Relaxed structures from a DFT study of these cases:
- butanoic acid adsorbed on bare Ru(0001)
- the reaction nPrCOOH → C4H7O2* + H* (by C-H scission; nPrCOOH = butanoic acid) on bare Ru(0001)
- the reaction nPrCOOH → C4H7O2* + H* (by O-H scission; nPrCOOH = butanoic acid) on bare Ru(0001)

They can include metastable forms and reference structures, such as a clean host or a free molecule. Learned potentials proposed many of the starting structures, and made any amorphous part.

A slab (C4H8O2Ru64), relaxed in r2SCAN+rVV10 with the first 32 atoms held:
78
Lattice="10.788 0 0 -5.394 9.3427 0 0 0 27.5" pbc="T T F"
Ru 0 1.557 6
Ru 2.697 1.557 6
Ru 5.394 1.557 6
Ru 8.091 1.557 6
Ru -1.348 3.893 6
Ru 1.348 3.893 6
Ru 4.045 3.893 6
Ru 6.743 3.893 6
Ru -2.697 6.228 6
Ru 0 6.228 6
Ru 2.697 6.228 6
Ru 5.394 6.228 6
Ru -4.045 8.564 6
Ru -1.348 8.564 6
Ru 1.348 8.564 6
Ru 4.045 8.564 6
Ru 1.348 0.779 8.126
Ru 4.045 0.779 8.126
Ru 6.743 0.779 8.126
Ru 9.44 0.779 8.126
Ru 0 3.114 8.126
Ru 2.697 3.114 8.126
Ru 5.394 3.114 8.126
Ru 8.091 3.114 8.126
Ru -1.348 5.45 8.126
Ru 1.348 5.45 8.126
Ru 4.045 5.45 8.126
Ru 6.743 5.45 8.126
Ru -2.697 7.786 8.126
Ru 0 7.786 8.126
Ru 2.697 7.786 8.126
Ru 5.394 7.786 8.126
Ru -1.349 3.894 10.244
Ru 4.042 3.895 10.249
Ru -4.048 8.566 10.248
Ru 1.348 8.564 10.243
Ru -0.005 1.559 10.255
Ru 2.692 1.557 10.26
Ru 5.394 1.558 10.254
Ru 8.085 1.559 10.263
Ru 1.347 3.895 10.257
Ru 6.742 3.893 10.254
Ru -2.697 6.231 10.253
Ru -0.003 6.23 10.254
Ru 2.695 6.23 10.258
Ru 5.392 6.232 10.258
Ru -1.35 8.564 10.253
Ru 4.042 8.566 10.254
Ru 1.373 0.791 12.294
Ru 4.048 0.778 12.305
Ru 6.709 0.778 12.301
Ru 0.013 3.139 12.3
Ru 2.694 3.114 12.303
Ru 5.396 3.113 12.305
Ru 8.072 3.144 12.297
Ru -1.355 5.446 12.305
Ru 6.745 5.45 12.304
Ru 1.344 5.457 12.305
Ru 4.042 5.454 12.304
Ru -2.702 7.789 12.304
Ru 0.004 7.793 12.306
Ru 2.682 7.767 12.299
Ru 5.397 7.758 12.293
Ru 9.435 0.779 12.35
O 9.806 0.693 14.452
H 7.741 1.785 14.45
H 0.073 3.328 15.092
C 9.263 1.22 15.43
O 8.097 1.812 15.389
H 1.147 1.184 15.88
H 1.584 3.64 15.927
C 0.573 3.254 16.067
C 0.593 1.821 16.575
C 9.968 1.246 16.748
H 0.042 3.918 16.753
H 10.022 0.215 17.11
H 1.106 1.764 17.538
H 9.379 1.83 17.456

A slab (C4H8O2Ru64), relaxed in r2SCAN+rVV10 with the first 32 atoms held:
78
Lattice="10.788 0 0 -5.394 9.3427 0 0 0 27.5" pbc="T T F"
Ru 0 1.557 6
Ru 2.697 1.557 6
Ru 5.394 1.557 6
Ru 8.091 1.557 6
Ru -1.348 3.893 6
Ru 1.348 3.893 6
Ru 4.045 3.893 6
Ru 6.743 3.893 6
Ru -2.697 6.228 6
Ru 0 6.228 6
Ru 2.697 6.228 6
Ru 5.394 6.228 6
Ru -4.045 8.564 6
Ru -1.348 8.564 6
Ru 1.348 8.564 6
Ru 4.045 8.564 6
Ru 1.348 0.779 8.126
Ru 4.045 0.779 8.126
Ru 6.743 0.779 8.126
Ru 9.44 0.779 8.126
Ru 0 3.114 8.126
Ru 2.697 3.114 8.126
Ru 5.394 3.114 8.126
Ru 8.091 3.114 8.126
Ru -1.348 5.45 8.126
Ru 1.348 5.45 8.126
Ru 4.045 5.45 8.126
Ru 6.743 5.45 8.126
Ru -2.697 7.786 8.126
Ru 0 7.786 8.126
Ru 2.697 7.786 8.126
Ru 5.394 7.786 8.126
Ru 1.348 3.893 10.242
Ru 6.739 3.895 10.25
Ru -1.353 8.565 10.249
Ru 4.044 8.564 10.245
Ru -0.004 1.561 10.263
Ru 2.693 1.559 10.255
Ru 5.39 1.557 10.257
Ru 8.09 1.557 10.254
Ru -1.349 3.893 10.253
Ru 4.043 3.895 10.258
Ru -2.699 6.234 10.258
Ru 0 6.231 10.253
Ru 2.695 6.231 10.252
Ru 5.391 6.228 10.257
Ru -4.048 8.568 10.256
Ru 1.347 8.563 10.253
Ru 4.07 0.786 12.294
Ru 6.743 0.777 12.305
Ru 9.402 0.781 12.296
Ru -0.014 3.146 12.298
Ru 2.704 3.137 12.298
Ru 5.391 3.116 12.303
Ru 8.091 3.114 12.304
Ru -1.348 5.449 12.305
Ru 1.345 5.443 12.305
Ru 4.035 5.449 12.304
Ru 6.742 5.449 12.301
Ru -2.69 7.761 12.294
Ru -0.005 7.789 12.304
Ru 2.695 7.793 12.305
Ru 5.378 7.764 12.302
Ru 1.345 0.785 12.359
H -0.403 1.799 14.382
O 1.57 0.528 14.474
H 5.223 7.727 14.896
O -0.259 1.516 15.338
C 0.821 0.782 15.426
H 6.563 6.932 15.726
C 5.545 7.306 15.861
H 4.89 6.456 16.057
C 1.052 0.171 16.768
H -3.313 9.156 16.802
C 5.459 8.346 16.968
H 4.445 8.747 17.027
H 0.899 0.926 17.541
H 5.681 7.889 17.935

A slab (C4H8O2Ru64), relaxed in r2SCAN+rVV10 with the first 32 atoms held:
78
Lattice="10.788 0 0 -5.394 9.3427 0 0 0 27.5" pbc="T T F"
Ru 0 1.557 6
Ru 2.697 1.557 6
Ru 5.394 1.557 6
Ru 8.091 1.557 6
Ru -1.348 3.893 6
Ru 1.348 3.893 6
Ru 4.045 3.893 6
Ru 6.743 3.893 6
Ru -2.697 6.228 6
Ru 0 6.228 6
Ru 2.697 6.228 6
Ru 5.394 6.228 6
Ru -4.045 8.564 6
Ru -1.348 8.564 6
Ru 1.348 8.564 6
Ru 4.045 8.564 6
Ru 1.348 0.779 8.126
Ru 4.045 0.779 8.126
Ru 6.743 0.779 8.126
Ru 9.44 0.779 8.126
Ru 0 3.114 8.126
Ru 2.697 3.114 8.126
Ru 5.394 3.114 8.126
Ru 8.091 3.114 8.126
Ru -1.348 5.45 8.126
Ru 1.348 5.45 8.126
Ru 4.045 5.45 8.126
Ru 6.743 5.45 8.126
Ru -2.697 7.786 8.126
Ru 0 7.786 8.126
Ru 2.697 7.786 8.126
Ru 5.394 7.786 8.126
Ru -0.003 1.561 10.244
Ru 5.393 1.56 10.245
Ru 2.694 6.229 10.247
Ru 2.696 1.556 10.261
Ru 8.089 1.557 10.254
Ru -1.349 3.895 10.256
Ru 1.345 3.892 10.253
Ru 4.045 3.891 10.252
Ru 6.739 3.894 10.257
Ru -2.698 6.228 10.25
Ru 0 6.229 10.259
Ru 5.39 6.23 10.26
Ru -4.048 8.566 10.254
Ru -1.351 8.567 10.255
Ru 1.348 8.567 10.253
Ru 4.042 8.566 10.253
Ru 1.33 0.757 12.298
Ru 4.057 0.756 12.301
Ru 6.731 0.783 12.308
Ru 9.445 0.784 12.307
Ru -0.031 3.115 12.296
Ru 2.696 3.115 12.347
Ru 5.417 3.117 12.298
Ru 8.089 3.113 12.305
Ru -1.351 5.451 12.303
Ru 1.324 5.474 12.294
Ru 4.066 5.472 12.293
Ru 6.736 5.45 12.303
Ru -2.7 7.793 12.305
Ru -0.003 7.797 12.306
Ru 2.693 7.784 12.305
Ru 5.39 7.795 12.305
O 2.671 3.515 14.435
H 2.641 1.185 14.488
H 0.472 4.707 15.21
O 2.537 1.507 15.431
C 2.55 2.816 15.447
H 2.718 5.454 16.097
C 0.593 5.109 16.222
H 0.335 6.168 16.177
C 2.014 4.913 16.735
C 2.428 3.446 16.797
H -0.134 4.609 16.867
H 3.408 3.33 17.275
H 1.731 2.845 17.388
H 2.109 5.335 17.738

A slab (C4H8O2Ru64), relaxed in r2SCAN+rVV10 with the first 32 atoms held:
78
Lattice="10.788 0 0 -5.394 9.3427 0 0 0 27.5" pbc="T T F"
Ru 0 1.557 6
Ru 2.697 1.557 6
Ru 5.394 1.557 6
Ru 8.091 1.557 6
Ru -1.348 3.893 6
Ru 1.348 3.893 6
Ru 4.045 3.893 6
Ru 6.743 3.893 6
Ru -2.697 6.228 6
Ru 0 6.228 6
Ru 2.697 6.228 6
Ru 5.394 6.228 6
Ru -4.045 8.564 6
Ru -1.348 8.564 6
Ru 1.348 8.564 6
Ru 4.045 8.564 6
Ru 1.348 0.779 8.126
Ru 4.045 0.779 8.126
Ru 6.743 0.779 8.126
Ru 9.44 0.779 8.126
Ru 0 3.114 8.126
Ru 2.697 3.114 8.126
Ru 5.394 3.114 8.126
Ru 8.091 3.114 8.126
Ru -1.348 5.45 8.126
Ru 1.348 5.45 8.126
Ru 4.045 5.45 8.126
Ru 6.743 5.45 8.126
Ru -2.697 7.786 8.126
Ru 0 7.786 8.126
Ru 2.697 7.786 8.126
Ru 5.394 7.786 8.126
Ru 1.349 3.893 10.244
Ru 6.739 3.894 10.249
Ru -1.351 8.566 10.249
Ru 4.045 8.564 10.244
Ru -0.006 1.56 10.263
Ru 2.692 1.559 10.253
Ru 5.39 1.557 10.259
Ru 8.091 1.558 10.254
Ru -1.35 3.894 10.254
Ru 4.043 3.894 10.257
Ru -2.698 6.232 10.259
Ru 0 6.231 10.253
Ru 2.694 6.23 10.254
Ru 5.392 6.23 10.257
Ru -4.05 8.567 10.253
Ru 1.346 8.563 10.253
Ru 1.344 0.78 12.349
Ru 4.07 0.788 12.294
Ru 6.745 0.778 12.305
Ru 9.406 0.78 12.3
Ru -0.017 3.143 12.298
Ru 2.708 3.139 12.296
Ru 5.39 3.116 12.303
Ru 8.092 3.112 12.305
Ru -1.346 5.45 12.304
Ru 1.344 5.443 12.306
Ru 4.04 5.454 12.306
Ru 6.738 5.455 12.304
Ru -2.695 7.758 12.294
Ru -0.006 7.79 12.305
Ru 2.7 7.794 12.306
Ru 5.38 7.765 12.298
O 1.693 0.639 14.447
H -0.341 1.786 14.455
H 3.66 2.244 15.286
C 1.12 1.09 15.445
O -0.022 1.729 15.405
H -1.933 9.215 16.131
H 5.037 1.8 16.281
C 3.959 1.965 16.302
C 3.222 0.72 16.778
C 1.709 0.912 16.808
H 3.76 2.819 16.954
H 1.211 0.035 17.241
H 1.413 1.767 17.42
H 3.551 0.452 17.785

A slab (C4H8O2Ru64), relaxed in r2SCAN+rVV10 with the first 32 atoms held:
78
Lattice="10.788 0 0 -5.394 9.3427 0 0 0 27.5" pbc="T T F"
Ru 0 1.557 6
Ru 2.697 1.557 6
Ru 5.394 1.557 6
Ru 8.091 1.557 6
Ru -1.348 3.893 6
Ru 1.348 3.893 6
Ru 4.045 3.893 6
Ru 6.743 3.893 6
Ru -2.697 6.228 6
Ru 0 6.228 6
Ru 2.697 6.228 6
Ru 5.394 6.228 6
Ru -4.045 8.564 6
Ru -1.348 8.564 6
Ru 1.348 8.564 6
Ru 4.045 8.564 6
Ru 1.348 0.779 8.126
Ru 4.045 0.779 8.126
Ru 6.743 0.779 8.126
Ru 9.44 0.779 8.126
Ru 0 3.114 8.126
Ru 2.697 3.114 8.126
Ru 5.394 3.114 8.126
Ru 8.091 3.114 8.126
Ru -1.348 5.45 8.126
Ru 1.348 5.45 8.126
Ru 4.045 5.45 8.126
Ru 6.743 5.45 8.126
Ru -2.697 7.786 8.126
Ru 0 7.786 8.126
Ru 2.697 7.786 8.126
Ru 5.394 7.786 8.126
Ru 0.001 1.561 10.246
Ru 2.695 1.554 10.239
Ru -4.04 8.567 10.234
Ru 1.348 8.569 10.249
Ru 4.041 8.559 10.249
Ru 5.393 1.557 10.26
Ru 8.084 1.555 10.263
Ru -1.348 3.901 10.251
Ru 1.344 3.895 10.255
Ru 4.054 3.901 10.26
Ru 6.743 3.889 10.259
Ru -2.698 6.23 10.256
Ru -0.004 6.23 10.252
Ru 2.692 6.231 10.256
Ru 5.389 6.221 10.256
Ru -1.352 8.566 10.255
Ru 9.437 0.748 12.318
Ru 1.323 0.785 12.345
Ru 4.045 0.769 12.308
Ru 6.715 0.78 12.307
Ru 0.031 3.13 12.332
Ru 2.718 3.141 12.297
Ru 5.421 3.115 12.303
Ru 8.059 3.135 12.295
Ru 6.744 5.446 12.303
Ru -1.365 5.477 12.301
Ru 1.349 5.481 12.295
Ru 4.048 5.466 12.301
Ru -2.699 7.782 12.299
Ru 0.003 7.79 12.307
Ru 2.679 7.771 12.298
Ru 5.398 7.753 12.286
C 0.62 1.358 14.297
O 0.406 2.683 14.283
O 10.036 0.702 14.402
H 3.4 0.781 14.63
H 2.809 3.252 14.623
H 9.492 1.333 14.903
C 1.426 0.861 15.487
C 2.902 1.248 15.503
C 3.19 2.738 15.522
H -4.063 9.116 15.52
H 4.262 2.935 15.575
H 3.365 0.777 16.376
H 0.94 1.265 16.389
H 2.696 3.231 16.364

A slab (C4H8O2Ru64), relaxed in r2SCAN+rVV10 with the first 32 atoms held:
78
Lattice="10.788 0 0 -5.394 9.3427 0 0 0 27.5" pbc="T T F"
Ru 0 1.557 6
Ru 2.697 1.557 6
Ru 5.394 1.557 6
Ru 8.091 1.557 6
Ru -1.348 3.893 6
Ru 1.348 3.893 6
Ru 4.045 3.893 6
Ru 6.743 3.893 6
Ru -2.697 6.228 6
Ru 0 6.228 6
Ru 2.697 6.228 6
Ru 5.394 6.228 6
Ru -4.045 8.564 6
Ru -1.348 8.564 6
Ru 1.348 8.564 6
Ru 4.045 8.564 6
Ru 1.348 0.779 8.126
Ru 4.045 0.779 8.126
Ru 6.743 0.779 8.126
Ru 9.44 0.779 8.126
Ru 0 3.114 8.126
Ru 2.697 3.114 8.126
Ru 5.394 3.114 8.126
Ru 8.091 3.114 8.126
Ru -1.348 5.45 8.126
Ru 1.348 5.45 8.126
Ru 4.045 5.45 8.126
Ru 6.743 5.45 8.126
Ru -2.697 7.786 8.126
Ru 0 7.786 8.126
Ru 2.697 7.786 8.126
Ru 5.394 7.786 8.126
Ru -1.351 3.893 10.248
Ru -4.05 8.567 10.245
Ru 1.347 8.567 10.246
Ru -0.001 1.559 10.253
Ru 2.695 1.557 10.262
Ru 5.393 1.558 10.253
Ru 8.087 1.557 10.257
Ru 1.348 3.893 10.258
Ru 4.043 3.894 10.25
Ru 6.738 3.894 10.258
Ru -2.699 6.23 10.254
Ru -0.002 6.232 10.258
Ru 2.696 6.23 10.253
Ru 5.39 6.23 10.253
Ru -1.35 8.567 10.262
Ru 4.044 8.563 10.254
Ru 1.309 0.78 12.293
Ru 4.051 0.778 12.335
Ru 6.766 0.784 12.296
Ru 9.438 0.778 12.305
Ru -0.007 3.114 12.302
Ru 2.678 3.135 12.305
Ru 5.411 3.137 12.295
Ru 8.085 3.114 12.303
Ru -1.351 5.46 12.305
Ru 1.346 5.46 12.306
Ru 4.044 5.451 12.305
Ru 6.737 5.454 12.306
Ru -2.712 7.76 12.296
Ru 0.007 7.757 12.299
Ru 2.689 7.789 12.306
Ru 5.394 7.789 12.306
O 4.099 0.848 14.539
H 2.627 2.949 14.722
H -1.583 7.948 14.954
H 1.208 0.894 15.076
C 3.194 0.362 15.219
H 0.213 3.186 15.33
O -2.26 8.412 15.492
C 2.051 1.156 15.748
C 2.272 2.658 15.728
H 1.173 4.501 16.006
C 1.003 3.425 16.052
H 3.085 2.928 16.407
H 1.76 0.777 16.731
H 0.629 3.178 17.049

A slab (C4H8O2Ru64), relaxed in r2SCAN+rVV10 with the first 32 atoms held:
78
Lattice="10.788 0 0 -5.394 9.3427 0 0 0 27.5" pbc="T T F"
Ru 0 1.557 6
Ru 2.697 1.557 6
Ru 5.394 1.557 6
Ru 8.091 1.557 6
Ru -1.348 3.893 6
Ru 1.348 3.893 6
Ru 4.045 3.893 6
Ru 6.743 3.893 6
Ru -2.697 6.228 6
Ru 0 6.228 6
Ru 2.697 6.228 6
Ru 5.394 6.228 6
Ru -4.045 8.564 6
Ru -1.348 8.564 6
Ru 1.348 8.564 6
Ru 4.045 8.564 6
Ru 1.348 0.779 8.126
Ru 4.045 0.779 8.126
Ru 6.743 0.779 8.126
Ru 9.44 0.779 8.126
Ru 0 3.114 8.126
Ru 2.697 3.114 8.126
Ru 5.394 3.114 8.126
Ru 8.091 3.114 8.126
Ru -1.348 5.45 8.126
Ru 1.348 5.45 8.126
Ru 4.045 5.45 8.126
Ru 6.743 5.45 8.126
Ru -2.697 7.786 8.126
Ru 0 7.786 8.126
Ru 2.697 7.786 8.126
Ru 5.394 7.786 8.126
Ru 8.096 1.559 10.25
Ru 4.045 3.9 10.249
Ru 0.001 6.223 10.25
Ru 2.693 6.229 10.247
Ru 4.044 8.568 10.248
Ru -0.002 1.554 10.257
Ru 2.689 1.562 10.255
Ru 5.392 1.557 10.255
Ru -1.356 3.897 10.261
Ru 1.349 3.897 10.257
Ru 6.741 3.89 10.253
Ru -2.696 6.231 10.253
Ru 5.388 6.232 10.258
Ru -4.052 8.562 10.25
Ru -1.35 8.567 10.256
Ru 1.348 8.564 10.258
Ru 1.352 0.779 12.332
Ru 4.066 0.767 12.298
Ru 6.757 0.789 12.325
Ru 9.414 0.778 12.299
Ru -0.046 3.143 12.291
Ru 2.699 3.112 12.327
Ru 5.412 3.134 12.292
Ru 8.079 3.114 12.302
Ru -1.354 5.461 12.302
Ru 1.335 5.472 12.298
Ru 4.053 5.472 12.296
Ru 6.738 5.453 12.297
Ru -2.705 7.761 12.293
Ru -0.001 7.767 12.324
Ru 2.704 7.782 12.305
Ru 5.379 7.768 12.296
H 0.005 9.338 13.397
O 1.462 0.976 14.408
O 2.596 2.917 14.4
H -0.338 3.22 14.921
C 1.974 1.98 14.986
C -0.478 3.22 16.013
H -1.13 4.065 16.238
H -1.004 2.297 16.266
H 1.372 4.241 16.429
C 1.77 2.126 16.467
C 0.854 3.33 16.738
H 1.329 1.206 16.851
H 2.743 2.283 16.94
H 0.692 3.401 17.816

A slab (C4H8O2Ru64), relaxed in r2SCAN+rVV10 with the first 32 atoms held:
78
Lattice="10.788 0 0 -5.394 9.3427 0 0 0 27.5" pbc="T T F"
Ru 0 1.557 6
Ru 2.697 1.557 6
Ru 5.394 1.557 6
Ru 8.091 1.557 6
Ru -1.348 3.893 6
Ru 1.348 3.893 6
Ru 4.045 3.893 6
Ru 6.743 3.893 6
Ru -2.697 6.228 6
Ru 0 6.228 6
Ru 2.697 6.228 6
Ru 5.394 6.228 6
Ru -4.045 8.564 6
Ru -1.348 8.564 6
Ru 1.348 8.564 6
Ru 4.045 8.564 6
Ru 1.348 0.779 8.126
Ru 4.045 0.779 8.126
Ru 6.743 0.779 8.126
Ru 9.44 0.779 8.126
Ru 0 3.114 8.126
Ru 2.697 3.114 8.126
Ru 5.394 3.114 8.126
Ru 8.091 3.114 8.126
Ru -1.348 5.45 8.126
Ru 1.348 5.45 8.126
Ru 4.045 5.45 8.126
Ru 6.743 5.45 8.126
Ru -2.697 7.786 8.126
Ru 0 7.786 8.126
Ru 2.697 7.786 8.126
Ru 5.394 7.786 8.126
Ru 0.001 1.556 10.245
Ru 2.694 1.557 10.247
Ru -4.053 8.565 10.24
Ru 1.343 8.565 10.242
Ru 4.048 8.565 10.244
Ru 5.395 1.559 10.253
Ru 8.089 1.554 10.263
Ru -1.346 3.9 10.259
Ru 1.348 3.897 10.253
Ru 4.042 3.895 10.262
Ru 6.734 3.899 10.258
Ru -2.698 6.222 10.257
Ru -0.003 6.234 10.252
Ru 2.695 6.229 10.254
Ru 5.389 6.23 10.252
Ru -1.349 8.567 10.256
Ru 1.327 0.794 12.334
Ru 4.073 0.798 12.32
Ru 6.755 0.773 12.319
Ru 9.431 0.771 12.319
Ru -0.016 3.143 12.289
Ru 5.4 3.144 12.294
Ru 8.085 3.137 12.328
Ru 2.696 3.152 12.298
Ru -1.339 5.441 12.297
Ru 6.73 5.433 12.296
Ru 1.338 5.472 12.302
Ru 4.049 5.463 12.305
Ru -2.719 7.756 12.308
Ru 0.032 7.764 12.285
Ru 2.692 7.776 12.302
Ru 5.352 7.776 12.285
H 8.103 1.571 13.398
C 2.742 0.2 14.463
O 3.902 0.706 14.457
C 1.497 0.895 14.523
H 2.376 2.874 14.516
O -2.724 8.143 14.558
H -1.815 7.834 14.726
H 0.629 2.837 14.8
H 0.688 0.298 14.938
C 1.568 2.315 15.038
C 1.845 2.401 16.537
H 2.808 1.944 16.774
H 1.869 3.44 16.869
H 1.067 1.88 17.098
